Relaxed point defects in CuTlO4Y2 (P-3m1)

Each is one defect in a periodic cell, named by the atoms that it adds and removes. Nearby atoms may have rearranged, and its site needn't be the most stable one. Unless it was free, the lattice is the bulk crystal's, which may come from another functional.

One O vacancy (Cu9O35Tl9Y18, charge +2), relaxed in r2SCAN:
71
Lattice="10.5089 0 0 5.2545 9.101 0 0 0 12.1122" pbc="T T T"
Cu 10.509 6.258 0.147
Cu 8.923 9.006 0.148
Cu 12.089 9.003 0.147
O 1.821 3.076 1.719
O 8.703 3.078 1.723
O 5.263 9.035 1.723
O 5.264 3.084 1.769
O 3.548 6.054 1.771
O 6.98 6.055 1.775
O 10.519 6.192 1.946
O 12.167 9.05 1.946
O 8.869 9.05 1.946
Y 10.518 2.03 2.581
Y 3.533 2.017 2.779
Y 6.994 2.017 2.78
Y 5.264 5.065 2.811
Y 8.771 5.092 2.788
Y 12.268 5.09 2.782
Y 7.041 8.088 2.789
Y 13.998 8.086 2.783
Y 10.519 8.099 3.227
O 1.676 1.071 3.853
O 8.848 1.067 3.855
O 10.519 3.953 3.853
O 5.262 1.164 3.972
O 3.477 4.032 3.98
O 7.051 4.03 3.983
O 8.643 7.015 3.974
O 12.393 7.012 3.974
O 5.263 7.13 3.985
Tl 10.507 0.043 5.632
Tl 8.793 3.012 5.628
Tl 12.221 3.011 5.619
Tl 5.252 2.953 5.838
Tl 7.078 6.11 5.846
Tl 13.94 6.107 5.842
Tl 3.422 0.039 6.438
Tl 7.076 0.041 6.437
Tl 10.502 5.979 6.436
O 5.25 5.054 8.111
O 10.498 8.083 8.18
O 3.469 1.888 8.254
O 7.02 1.887 8.257
O 8.87 5.093 8.259
O 12.128 5.093 8.253
O 7.094 8.168 8.26
O 13.903 8.169 8.257
Y 3.498 4.042 9.106
Y 6.989 4.04 9.112
Y 5.242 7.065 9.113
Y 5.242 1.028 9.344
Y 8.724 7.059 9.347
Y 12.27 7.058 9.344
Y 1.92 0.901 9.55
Y 10.499 4.246 9.549
Y 8.567 0.901 9.552
O 10.498 0.039 10.22
O 8.786 3.006 10.219
O 12.219 3.01 10.216
O 5.242 3.085 10.24
O 3.542 6.031 10.241
O 6.944 6.032 10.246
O 10.499 6.177 10.458
O 8.848 9.038 10.458
O 12.148 9.036 10.457
Cu 1.782 3.054 12.032
Cu 8.727 3.051 12.035
Cu 5.252 9.067 12.036
Cu 5.255 3.125 12.056
Cu 3.581 6.023 12.058
Cu 6.927 6.023 12.063

One Y vacancy (Cu9O36Tl9Y17, charge -3), loosely relaxed in r2SCAN:
71
Lattice="10.5089 0 0 5.2545 9.101 0 0 0 12.1122" pbc="T T T"
Cu 5.251 3.121 0.121
Cu 3.578 6.026 0.121
Cu 6.931 6.028 0.124
O 7.054 0.03 1.748
O 1.985 3.171 1.688
O 8.545 3.172 1.688
O 5.266 8.852 1.689
O 3.47 0.031 1.755
O 10.518 6.028 1.757
O 5.262 3.115 1.937
O 3.576 6.036 1.937
O 6.951 6.038 1.941
Y 10.518 8.099 2.679
Y 3.461 2.049 2.812
Y 7.067 2.045 2.806
Y 8.779 5.012 2.808
Y 12.261 5.01 2.812
Y 6.977 8.137 2.809
Y 14.059 8.136 2.805
Y 5.264 5.066 3.112
O 5.265 0.934 3.878
O 8.845 7.131 3.891
O 12.194 7.132 3.88
O 3.421 4 4.024
O 7.104 3.998 4.019
O 5.261 7.192 4.019
O 8.5 0.866 4.141
O 2.026 0.867 4.15
O 10.519 4.361 4.151
Tl 10.515 0.056 5.672
Tl 8.804 3.016 5.674
Tl 12.227 3.018 5.683
Tl 10.515 6.187 5.733
Tl 8.86 9.054 5.734
Tl 12.171 9.053 5.731
Tl 5.252 2.971 6.408
Tl 7.066 6.105 6.405
Tl 13.953 6.1 6.405
O 10.502 2.02 8.075
O 3.582 2.086 8.219
O 6.907 2.089 8.213
O 5.246 5.05 8.239
O 8.644 5.097 8.217
O 12.355 5.093 8.219
O 6.986 7.97 8.215
O 14.018 7.97 8.211
O 10.5 8.085 8.421
Y 1.727 1.01 9.063
Y 8.759 1.01 9.056
Y 10.498 4.025 9.066
Y 5.244 0.995 9.335
Y 8.758 7.078 9.341
Y 12.241 7.076 9.336
Y 3.474 4.029 9.396
Y 7.014 4.029 9.396
Y 5.244 7.094 9.394
O 10.496 0.081 10.209
O 8.822 2.981 10.209
O 12.174 2.983 10.211
O 3.395 0.053 10.278
O 7.097 0.053 10.271
O 10.5 5.948 10.28
O 5.246 3.04 10.421
O 3.505 6.058 10.42
O 6.987 6.057 10.422
Cu 1.797 3.058 12.027
Cu 8.713 3.058 12.026
Cu 5.254 9.05 12.026
Cu 3.397 0.059 12.072
Cu 7.111 0.063 12.065
Cu 10.506 5.953 12.074

One Cu vacancy (Cu8O36Tl9Y18, charge -1), relaxed in r2SCAN:
71
Lattice="10.5089 0 0 5.2545 9.101 0 0 0 12.1122" pbc="T T T"
Cu 6.976 0.001 -0.001
Cu 8.743 3.06 -0.001
Cu 12.273 3.061 0
Cu 3.488 6.04 0
Cu 7.02 6.042 0.001
Cu 8.787 9.1 0
Cu 5.254 3.037 0.055
O 3.484 0.015 1.814
O 7.042 0.016 1.812
O 1.756 3.011 1.814
O 8.769 3.012 1.812
O 3.536 6.091 1.814
O 6.991 6.091 1.814
O 10.516 6.072 1.758
O 0.012 0.007 1.949
O 5.264 3.042 1.864
Y 10.516 1.981 2.837
Y 8.753 5.057 2.776
Y 12.281 5.059 2.777
Y 6.974 8.119 2.842
Y 10.519 8.109 2.776
Y 14.065 8.122 2.842
Y 3.519 2.03 2.898
Y 7.012 2.031 2.898
Y 5.265 5.061 2.904
O 5.264 0.972 3.923
O 3.47 4.072 3.921
O 7.054 4.071 3.925
O 10.517 4.105 3.945
O 8.814 7.058 3.945
O 12.223 7.06 3.943
O 1.788 1.036 4.015
O 8.737 1.035 4.015
O 5.263 7.054 4.015
Tl 10.513 6.071 5.719
Tl 1.767 3.059 6.04
Tl 8.742 3.058 6.046
Tl 0 0 6.057
Tl 3.531 0 6.053
Tl 6.978 0 6.059
Tl 7.02 6.044 6.064
Tl 13.996 6.043 6.071
Tl 5.25 3.03 6.396
O 10.5 2.046 8.098
O 7.024 8.067 8.099
O 13.976 8.065 8.097
O 3.539 2.042 8.167
O 6.949 2.043 8.166
O 5.245 4.997 8.165
O 8.707 5.028 8.19
O 12.294 5.028 8.192
O 10.499 8.132 8.192
Y 10.498 4.041 9.208
Y 8.75 7.069 9.214
Y 12.245 7.07 9.214
Y 1.7 0.981 9.271
Y 5.243 0.997 9.335
Y 8.787 0.982 9.271
Y 3.485 4.04 9.336
Y 7.005 4.043 9.336
Y 5.246 7.118 9.276
O 15.751 9.094 10.162
O 8.772 3.011 10.298
O 12.227 3.011 10.299
O 6.994 6.089 10.299
O 10.499 6.06 10.251
O 14.006 6.089 10.299
O 8.721 9.085 10.299
O 12.278 9.086 10.298
O 5.246 3.03 10.358
Cu 10.508 6.065 12.06

One Tl vacancy (Cu9O36Tl8Y18, charge -1), loosely relaxed in r2SCAN:
71
Lattice="10.5089 0 0 5.2545 9.101 0 0 0 12.1122" pbc="T T T"
Cu 10.493 6.104 0.065
Cu 8.775 9.062 0.062
Cu 12.219 9.067 0.063
O 5.26 3.074 1.734
O 12.281 3.09 1.738
O 8.749 3.109 1.764
O 7.031 6.106 1.813
O 14.013 6.1 1.785
O 5.273 9.048 1.805
O 10.501 6.124 1.879
O 8.783 9.047 1.874
O 12.233 9.055 1.87
Y 3.511 2.022 2.746
Y 10.515 2.023 2.71
Y 7.013 2.027 2.757
Y 5.268 5.086 2.773
Y 12.262 5.085 2.822
Y 8.763 5.088 2.889
Y 14.025 8.122 2.911
Y 7.007 8.113 2.958
Y 10.517 8.106 3.043
O 1.753 1.112 3.867
O 5.253 1.126 3.9
O 8.772 1.104 3.856
O 3.518 4.045 3.926
O 6.989 4.025 3.935
O 10.528 3.98 3.914
O 5.238 7.028 3.962
O 12.328 7.039 3.965
O 8.722 7.063 3.993
Tl 1.69 2.83 5.782
Tl 8.857 2.79 5.819
Tl 5.274 2.939 5.769
Tl 14.037 6.122 5.843
Tl 6.976 6.116 6.026
Tl 10.524 5.987 6.359
Tl 8.682 9.074 6.358
Tl 12.38 9.059 6.41
O 5.273 5.082 8.084
O 3.51 1.935 8.158
O 7.003 1.931 8.181
O 8.797 5.117 8.178
O 12.192 5.117 8.183
O 7.078 8.084 8.174
O 10.512 8.081 8.199
O 13.928 8.113 8.206
O 10.494 2.024 8.253
Y 3.503 4.043 9.082
Y 6.993 4.041 9.128
Y 5.244 7.078 9.145
Y 1.73 1.014 9.25
Y 5.243 1.025 9.339
Y 8.773 1.016 9.302
Y 10.505 4.021 9.273
Y 8.733 7.071 9.375
Y 12.275 7.065 9.378
O 1.811 3.06 10.243
O 5.239 3.091 10.224
O 8.699 3.072 10.274
O 3.551 6.017 10.262
O 6.953 6.033 10.282
O 5.266 9.045 10.296
O 3.491 0.009 10.364
O 6.992 0.007 10.37
O 10.5 6.056 10.37
Cu 1.819 3.098 12.046
Cu 5.248 3.106 12.037
Cu 8.701 3.121 12.075
Cu 3.54 6.045 12.08
Cu 6.986 6.061 12.104
Cu 5.275 9.014 12.106

One interstitial O atom (Cu9O37Tl9Y18, charge -2), relaxed in r2SCAN:
73
Lattice="10.5089 0 0 5.2545 9.101 0 0 0 12.1122" pbc="T T T"
Cu 8.786 2.943 0.023
Cu 12.306 8.997 0.014
Cu 3.521 0.016 0.107
Cu 1.81 2.945 0.122
Cu 5.163 2.924 0.091
Cu 15.701 9.044 0.063
O 10.521 6.297 1.643
O 14.011 6.349 1.648
O 7.04 6.315 1.655
O 7.056 0.124 1.809
O 8.799 3.07 1.811
O 3.524 0.238 1.914
O 10.495 0.155 1.857
O 5.188 3.045 1.896
O 1.818 3.056 1.93
Y 5.267 5.203 2.549
Y 8.776 5.189 2.592
Y 12.274 5.197 2.585
Y 7.03 8.277 2.828
Y 10.519 8.262 2.787
Y 7.02 2.15 2.88
Y 14.037 8.232 2.9
Y 10.528 2.147 2.98
Y 3.524 2.219 3.328
O 7.021 4.301 3.713
O 3.524 4.478 3.72
O 10.514 4.32 3.753
O 8.781 7.104 3.84
O 5.298 7.104 3.869
O 12.249 7.143 3.907
O 5.412 1.03 3.997
O 1.672 1.051 3.992
O 8.727 1.112 3.975
O 3.531 2.559 5.638
Tl 7.021 6.138 5.582
Tl 10.49 6.147 5.622
Tl 3.526 5.885 5.689
Tl 7.018 0.089 5.963
Tl 3.489 0.215 6.236
Tl 11.927 3.104 6.164
Tl 5.617 3.155 6.185
Tl 8.766 3.173 6.236
Tl 5.288 9.081 6.369
O 14.043 8.006 8.137
O 5.23 4.811 8.215
O 8.747 4.819 8.202
O 12.257 4.798 8.176
O 6.939 8.036 8.215
O 10.501 8.019 8.179
O 6.98 1.825 8.323
O 10.517 1.789 8.324
O 3.468 1.752 8.403
Y 8.744 6.923 9.086
Y 12.25 6.904 9.056
Y 5.227 6.889 9.168
Y 3.481 3.839 9.267
Y 6.984 3.869 9.327
Y 10.508 3.877 9.313
Y 5.241 0.808 9.414
Y 8.733 0.818 9.359
Y 1.739 0.815 9.494
O 3.454 5.923 10.192
O 7.01 5.946 10.201
O 10.502 5.954 10.173
O 8.754 2.868 10.344
O 12.273 8.812 10.33
O 1.731 2.901 10.425
O 5.235 2.882 10.399
O 5.193 8.833 10.386
O 8.755 8.808 10.428
Cu 7.031 6.158 11.983
Cu 10.528 6.152 11.963
Cu 13.967 6.166 11.975

One interstitial Y atom (Cu9O36Tl9Y19, charge +3), loosely relaxed in r2SCAN:
73
Lattice="10.5089 0 0 5.2545 9.101 0 0 0 12.1122" pbc="T T T"
Y 3.504 2.017 0.138
Cu 6.09 3.482 0.115
Cu 11.419 3.465 0.116
Cu 8.712 8.137 0.111
O 3.508 0.218 1.713
O 1.941 2.93 1.719
O 5.075 2.927 1.718
O 6.983 6.103 1.745
O 10.551 6.095 1.735
O 7.031 0.007 1.758
O 10.51 0.008 1.774
O 8.771 2.997 1.75
O 14.023 6.093 1.755
Y 8.769 5.066 2.693
Y 6.992 2.016 2.806
Y 10.547 2.016 2.822
Y 12.295 5.05 2.78
Y 5.238 5.051 2.788
Y 7.016 8.133 2.812
Y 10.518 8.129 2.78
Y 14.024 8.101 2.796
Y 3.514 2.034 3.369
O 7.038 4.073 3.836
O 10.493 4.077 3.841
O 8.772 7.055 3.839
O 5.351 0.96 3.943
O 8.759 1.049 3.929
O 3.509 4.162 3.939
O 5.288 7.062 3.921
O 12.241 7.07 3.912
O 1.678 0.968 3.954
Tl 7.025 6.045 5.745
Tl 10.487 6.054 5.712
Tl 8.754 3.065 5.776
Tl 0.048 0.025 5.942
Tl 6.951 0.027 5.89
Tl 3.501 6.005 5.882
Tl 8.759 9.051 6.449
Tl 5.294 3.056 6.465
Tl 12.223 3.06 6.454
O 14.015 8.089 8.07
O 6.884 2.07 8.241
O 10.617 2.063 8.237
O 5.239 4.917 8.242
O 12.271 4.916 8.233
O 7.1 8.158 8.236
O 10.398 8.161 8.233
O 3.499 2.016 8.265
O 8.75 5.043 8.315
Y 8.75 0.977 9.141
Y 5.227 7.08 9.135
Y 12.271 7.079 9.114
Y 7.029 4.052 9.312
Y 10.476 4.052 9.303
Y 8.751 7.035 9.295
Y 1.714 0.984 9.375
Y 5.278 0.982 9.371
Y 3.494 4.073 9.373
O 14 6.13 10.247
O 12.311 9.052 10.249
O 8.755 2.958 10.292
O 6.944 6.097 10.287
O 10.565 6.096 10.273
O 15.698 9.057 10.263
O 3.497 0.221 10.687
O 1.939 2.913 10.684
O 5.056 2.915 10.691
Cu 8.764 3.024 12.076
Cu 7.014 6.083 12.071
Cu 10.52 6.075 12.059
Cu 14.008 6.161 12.055
Cu 12.342 9.058 12.058
Cu 15.689 9.058 12.074

One interstitial Cu atom (Cu10O36Tl9Y18, charge +1), loosely relaxed in r2SCAN:
73
Lattice="10.5089 0 0 5.2545 9.101 0 0 0 12.1122" pbc="T T T"
Cu 8.845 2.978 0.047
Cu 12.266 3.176 0.017
Cu 7.003 6.17 0.045
Cu 8.885 9.036 0.015
Cu 15.639 9.033 0.01
Cu 5.167 2.982 0.063
Cu 1.754 1.011 0.975
O 7.018 0.002 1.744
O 3.51 6.079 1.746
O 10.523 6.077 1.74
O 0.079 0.047 1.833
O 3.44 0.053 1.838
O 1.765 2.952 1.841
O 7.01 6.163 1.849
O 5.187 2.994 1.868
O 8.842 2.99 1.852
Y 12.27 5.058 2.749
Y 10.516 8.102 2.749
Y 7.018 2.045 2.809
Y 5.281 5.055 2.805
Y 8.75 5.054 2.784
Y 14.027 8.102 2.759
Y 3.554 2.051 3.118
Y 10.48 2.052 3.105
Y 7.017 8.052 3.101
O 5.337 0.947 3.944
O 8.696 0.956 3.949
O 3.489 4.149 3.94
O 7.022 4.055 3.858
O 10.529 4.147 3.937
O 8.856 7.047 3.938
O 5.176 7.053 3.945
O 12.267 7.083 3.908
O 1.757 1.013 4.013
Tl 7.001 0.028 5.768
Tl 3.526 6.047 5.765
Tl 10.484 6.05 5.75
Tl 8.708 3.06 6.282
Tl 12.258 3.083 6.294
Tl 7.006 6.008 6.276
Tl 8.798 9.074 6.292
Tl 15.722 9.078 6.278
Tl 5.29 3.054 6.35
O 3.481 2.01 8.182
O 10.524 2.006 8.175
O 6.988 2.102 8.22
O 5.315 4.997 8.219
O 8.677 5.006 8.215
O 12.259 4.957 8.159
O 6.999 8.11 8.173
O 10.426 8.134 8.159
O 14.077 8.127 8.152
Y 12.25 7.069 9.048
Y 5.26 0.994 9.303
Y 8.733 0.995 9.276
Y 3.494 4.057 9.305
Y 10.498 4.055 9.284
Y 5.23 7.061 9.275
Y 8.762 7.06 9.28
Y 1.742 1.003 9.387
Y 6.999 4.041 9.476
O 10.547 6.089 10.233
O 13.957 6.095 10.239
O 12.257 9.038 10.237
O 12.249 3.059 10.327
O 8.775 9.075 10.325
O 15.724 9.077 10.317
O 5.201 3.001 10.368
O 8.799 2.996 10.352
O 6.996 6.121 10.35
Cu 10.558 6.094 12.044
Cu 12.263 9.039 12.049
Cu 13.961 6.099 12.051

One interstitial Tl atom (Cu9O36Tl10Y18, charge +3), loosely relaxed in r2SCAN:
73
Lattice="10.5089 0 0 5.2545 9.101 0 0 0 12.1122" pbc="T T T"
Cu 10.495 0.001 0.003
Cu 5.554 3.199 0.048
Cu 11.828 3.322 0.048
Cu 14 6.085 0.005
Cu 8.797 8.571 0.047
Cu 12.263 9.079 0.006
O 0.029 0.02 1.814
O 7.011 0.013 1.814
O 5.263 3.039 1.83
O 8.775 3.017 1.796
O 12.246 3.062 1.824
O 3.516 6.07 1.814
O 6.999 6.097 1.797
O 10.542 6.091 1.799
O 8.773 9.075 1.822
Y 8.771 5.068 2.798
Y 14.032 8.106 2.836
Y 7.028 2.02 2.899
Y 10.511 2.021 2.911
Y 5.264 5.082 2.896
Y 12.277 5.086 2.897
Y 7.003 8.097 2.912
Y 10.539 8.096 2.9
Y 3.524 2.035 3.155
O 7.047 4.068 3.94
O 1.746 1.01 3.976
O 5.292 1.003 3.978
O 8.762 1.02 3.971
O 3.513 4.085 3.975
O 10.489 4.074 3.957
O 5.261 7.083 3.969
O 8.771 7.052 3.96
O 12.279 7.091 3.973
Tl 8.75 3.054 5.93
Tl 7.014 6.054 5.941
Tl 10.496 6.062 5.92
Tl 14.011 6.075 6.027
Tl 12.27 9.098 6.043
Tl 15.746 9.094 6.067
Tl 5.286 3.053 6.233
Tl 12.228 3.058 6.201
Tl 8.761 9.064 6.2
O 3.496 2.017 8.24
O 6.96 2.027 8.181
O 10.533 2.015 8.168
O 5.238 5.013 8.179
O 8.741 5.046 8.158
O 12.27 5.02 8.166
O 7.013 8.113 8.167
O 10.483 8.114 8.165
O 14.01 8.088 8.177
Y 1.706 0.983 9.22
Y 5.283 0.977 9.231
Y 8.744 1 9.242
Y 3.491 4.084 9.231
Y 7.026 4.056 9.221
Y 10.468 4.059 9.197
Y 8.751 7.033 9.198
Y 5.241 7.069 9.243
Y 12.251 7.072 9.231
O 8.757 3.032 10.305
O 7.006 6.068 10.306
O 10.497 6.06 10.295
O 13.999 6.065 10.308
O 12.252 9.09 10.309
O 15.757 9.096 10.304
O 5.284 3.048 10.375
O 12.189 3.071 10.372
O 8.755 9.018 10.37
Tl 3.383 1.945 12.06
Cu 8.817 3.034 12.107
Cu 7.038 6.135 12.107
Cu 10.516 6.083 12.103

One interstitial Tl atom (Cu9O36Tl10Y18, charge +1), loosely relaxed in r2SCAN:
73
Lattice="10.5089 0 0 5.2545 9.101 0 0 0 12.1122" pbc="T T T"
Cu 12.226 3.667 0.041
Cu 9.272 8.76 0.037
Cu 15.206 8.777 0.05
Cu 10.601 6.111 0.06
Cu 13.923 6.133 0.063
Cu 12.281 8.994 0.064
Tl 1.736 1.019 0.206
O 5.251 3.032 1.783
O 8.784 3.031 1.789
O 12.262 3.166 1.85
O 7.017 6.091 1.786
O 8.869 9.039 1.842
O 10.573 6.103 1.883
O 13.969 6.111 1.884
O 12.279 9.041 1.886
O 15.663 9.044 1.853
Y 7.016 2.013 2.769
Y 5.25 5.074 2.77
Y 8.776 5.07 2.773
Y 3.535 2.036 2.898
Y 10.498 2.037 2.918
Y 7.019 8.075 2.913
Y 12.281 5.091 3.024
Y 10.536 8.092 3.015
Y 14.008 8.083 3.041
O 1.765 1.018 3.85
O 7.01 4.05 3.932
O 5.284 1.094 3.98
O 8.739 1.091 3.989
O 3.589 4.023 3.976
O 10.446 4.04 3.982
O 5.324 7.025 3.984
O 8.719 7.026 3.984
O 12.259 7.088 4.09
Tl 5.261 3.037 5.81
Tl 8.746 3.037 5.83
Tl 7.004 6.058 5.821
Tl 7.003 0.05 6.211
Tl 3.55 6.039 6.23
Tl 10.47 6.044 6.174
Tl 3.5 0.001 6.254
Tl 1.757 3.029 6.256
Tl 5.254 9.098 6.273
O 12.259 5.045 8.146
O 10.499 8.09 8.15
O 3.446 1.99 8.212
O 7.001 1.956 8.193
O 10.55 1.983 8.205
O 5.195 5.081 8.193
O 8.797 5.076 8.188
O 6.992 8.142 8.209
O 14.012 8.085 8.153
Y 6.996 4.037 9.137
Y 1.743 1.005 9.267
Y 5.266 1.015 9.299
Y 8.727 1.016 9.306
Y 10.479 4.049 9.288
Y 3.514 4.05 9.303
Y 5.245 7.045 9.309
Y 8.749 7.045 9.287
Y 12.252 7.071 9.286
O 5.274 3.042 10.283
O 8.726 3.045 10.284
O 7.002 6.031 10.283
O 10.524 6.073 10.347
O 12.247 3.131 10.36
O 13.978 6.076 10.351
O 8.833 9.039 10.355
O 15.674 9.047 10.366
O 12.253 9.066 10.351
Cu 5.283 3.049 12.09
Cu 8.748 3.048 12.094
Cu 7.016 6.049 12.092

One interstitial Tl atom (Cu9O36Tl10Y18, charge +2, atomic moments summing to 1 μB), loosely relaxed in r2SCAN:
73
Lattice="10.5089 0 0 5.2545 9.101 0 0 0 12.1122" pbc="T T T"
Cu 5.629 3.247 0.048
Cu 11.766 3.321 0.043
Cu 14.003 6.09 0.008
Cu 8.76 8.521 0.042
Cu 12.274 9.08 0.008
Cu 15.752 9.094 0.011
O 0.024 0.016 1.825
O 7.019 0.012 1.82
O 8.777 3.018 1.801
O 5.297 3.06 1.843
O 12.221 3.071 1.832
O 3.519 6.077 1.819
O 7.001 6.097 1.8
O 10.539 6.09 1.792
O 8.768 9.051 1.831
Y 8.77 5.067 2.787
Y 7.029 2.023 2.891
Y 10.515 2.02 2.905
Y 5.266 5.081 2.886
Y 12.279 5.083 2.877
Y 7.006 8.101 2.904
Y 10.538 8.101 2.881
Y 14.032 8.106 2.851
Y 3.527 2.038 3.115
O 1.757 1.016 3.975
O 5.285 1.005 3.973
O 8.763 1.023 3.978
O 3.51 4.08 3.969
O 7.056 4.076 3.954
O 10.487 4.081 3.965
O 8.776 7.046 3.968
O 5.264 7.082 3.975
O 12.274 7.088 3.974
Tl 8.752 3.056 5.916
Tl 7.017 6.055 5.917
Tl 10.497 6.062 5.887
Tl 3.503 6.069 6.036
Tl 7.011 0.001 6.054
Tl 15.751 9.097 6.103
Tl 12.237 3.054 6.216
Tl 8.763 9.073 6.21
Tl 5.281 3.05 6.262
O 8.738 5.044 8.136
O 6.958 2.013 8.176
O 10.53 1.999 8.161
O 5.224 5.016 8.177
O 12.282 5.021 8.165
O 6.997 8.118 8.16
O 10.491 8.124 8.163
O 14.011 8.089 8.172
O 3.495 2.018 8.252
Y 7.026 4.056 9.218
Y 10.467 4.057 9.187
Y 8.747 7.034 9.186
Y 5.241 7.067 9.25
Y 12.247 7.069 9.23
Y 1.706 0.984 9.253
Y 5.274 0.982 9.271
Y 8.743 1.002 9.252
Y 3.49 4.074 9.273
O 8.757 3.033 10.296
O 7.005 6.067 10.295
O 10.493 6.059 10.279
O 13.996 6.074 10.308
O 12.258 9.083 10.308
O 15.747 9.09 10.309
O 5.319 3.068 10.362
O 12.159 3.075 10.355
O 8.744 8.993 10.353
Tl 3.412 1.964 12.073
Cu 8.811 3.046 12.105
Cu 7.043 6.116 12.104
Cu 10.498 6.07 12.092

O in place of one Y atom (Cu9O37Tl9Y17, charge -3), loosely relaxed in r2SCAN:
72
Lattice="10.5089 0 0 5.2545 9.101 0 0 0 12.1122" pbc="T T T"
Cu 10.507 5.876 0.047
Cu 5.26 3.08 0.051
Cu 3.566 5.883 0.121
Cu 6.95 5.876 0.115
O 2.101 3.243 1.639
O 8.418 3.24 1.64
O 5.259 8.836 1.61
O 3.504 0.024 1.707
O 7.016 0.027 1.71
O 10.513 5.958 1.838
O 5.262 3.074 1.884
O 3.546 5.974 1.934
O 6.976 5.972 1.928
Y 10.516 8.044 2.685
Y 6.983 8.106 2.71
Y 14.046 8.109 2.714
Y 3.453 2.022 2.77
Y 7.074 2.022 2.777
Y 8.783 4.984 2.923
Y 12.249 4.991 2.925
Y 5.268 5.035 3.052
O 10.524 3.517 3.658
O 8.768 7.175 3.821
O 12.26 7.176 3.822
O 5.26 0.91 3.899
O 5.259 7.177 3.955
O 2.006 0.82 4.093
O 8.515 0.818 4.101
O 3.462 3.944 4.06
O 7.058 3.944 4.067
O 10.509 4.768 4.53
Tl 10.502 0.023 5.525
Tl 8.816 8.95 5.602
Tl 12.207 8.948 5.608
Tl 1.716 2.898 5.729
Tl 8.768 2.914 5.76
Tl 5.232 2.924 6.141
Tl 7.042 6.137 6.363
Tl 13.979 6.126 6.379
Tl 10.522 6.271 6.51
O 10.509 2.028 8.086
O 3.563 2.057 8.129
O 6.948 2.056 8.119
O 5.252 5.06 8.182
O 8.729 5.12 8.211
O 12.287 5.124 8.222
O 7.018 7.907 8.256
O 13.999 7.906 8.259
O 10.511 7.97 8.439
Y 1.746 0.971 9.008
Y 8.759 0.971 9.009
Y 5.255 0.977 9.191
Y 10.506 3.971 9.185
Y 3.498 3.988 9.293
Y 7.007 3.984 9.286
Y 5.253 7.057 9.403
Y 8.742 7.052 9.476
Y 12.274 7.053 9.486
O 3.439 0.078 10.236
O 7.07 0.08 10.239
O 10.508 0.071 10.155
O 1.727 2.941 10.187
O 8.776 2.943 10.186
O 5.255 2.995 10.33
O 10.505 5.913 10.369
O 3.537 5.964 10.42
O 6.976 5.96 10.413
Cu 3.46 0.101 12.03
Cu 7.055 0.107 12.033
Cu 1.933 3.101 11.989
Cu 8.576 3.1 11.989
Cu 5.257 9.039 11.961

O in place of one Y atom (Cu9O37Tl9Y17, charge -5), loosely relaxed in r2SCAN:
72
Lattice="10.5089 0 0 5.2545 9.101 0 0 0 12.1122" pbc="T T T"
Cu 8.729 9.072 0.009
Cu 12.29 9.072 0.008
Cu 5.252 2.978 0.1
O 10.494 6.272 1.576
O 2.014 3.19 1.665
O 8.465 3.204 1.66
O 6.961 6.257 1.726
O 14.031 6.256 1.724
O 5.245 9.039 1.734
O 3.499 0.162 1.8
O 6.989 0.162 1.798
O 5.243 3.089 1.901
Y 8.774 5.133 2.629
Y 12.22 5.127 2.629
Y 5.24 5.177 2.71
Y 10.5 8.195 2.796
Y 6.975 8.281 2.782
Y 14.025 8.279 2.785
Y 3.439 2.153 2.944
Y 7.054 2.155 2.943
O 3.473 4.296 3.841
O 7.005 4.299 3.841
O 10.493 4.613 3.842
O 8.71 7.178 3.843
O 12.285 7.175 3.83
O 5.246 1.032 3.938
O 5.246 7.15 3.946
O 2.038 0.902 4.164
O 8.458 0.909 4.15
Tl 10.504 0.612 5.71
Tl 6.994 6.201 5.675
Tl 14.002 6.207 5.696
Tl 10.522 5.921 5.761
Tl 8.83 9.069 5.891
Tl 12.193 9.068 5.896
Tl 2.18 3.175 6.113
Tl 8.376 3.192 6.101
Tl 5.275 3.031 6.348
O 10.539 3.591 6.477
O 7.049 7.931 8.13
O 13.992 7.929 8.128
O 10.521 1.615 8.247
O 5.268 4.76 8.204
O 8.603 4.878 8.159
O 12.448 4.882 8.167
O 3.558 1.847 8.327
O 6.975 1.848 8.32
O 10.522 7.966 8.309
Y 10.524 3.798 8.824
Y 5.265 6.891 9.021
Y 8.771 6.876 9.148
Y 12.27 6.875 9.155
Y 1.75 0.785 9.276
Y 8.78 0.785 9.271
Y 5.265 0.798 9.354
Y 3.5 3.862 9.395
Y 7.034 3.863 9.392
O 10.52 5.76 10.114
O 1.654 2.861 10.214
O 8.878 2.859 10.215
O 3.569 5.954 10.248
O 6.967 5.953 10.247
O 5.264 8.787 10.267
O 8.744 8.849 10.34
O 12.3 8.851 10.338
O 5.27 2.851 10.42
Cu 10.508 5.986 11.905
Cu 1.797 3.009 12.015
Cu 8.718 3.011 12.015
Cu 3.608 6.155 12.039
Cu 6.902 6.159 12.038
Cu 5.255 8.859 12.068
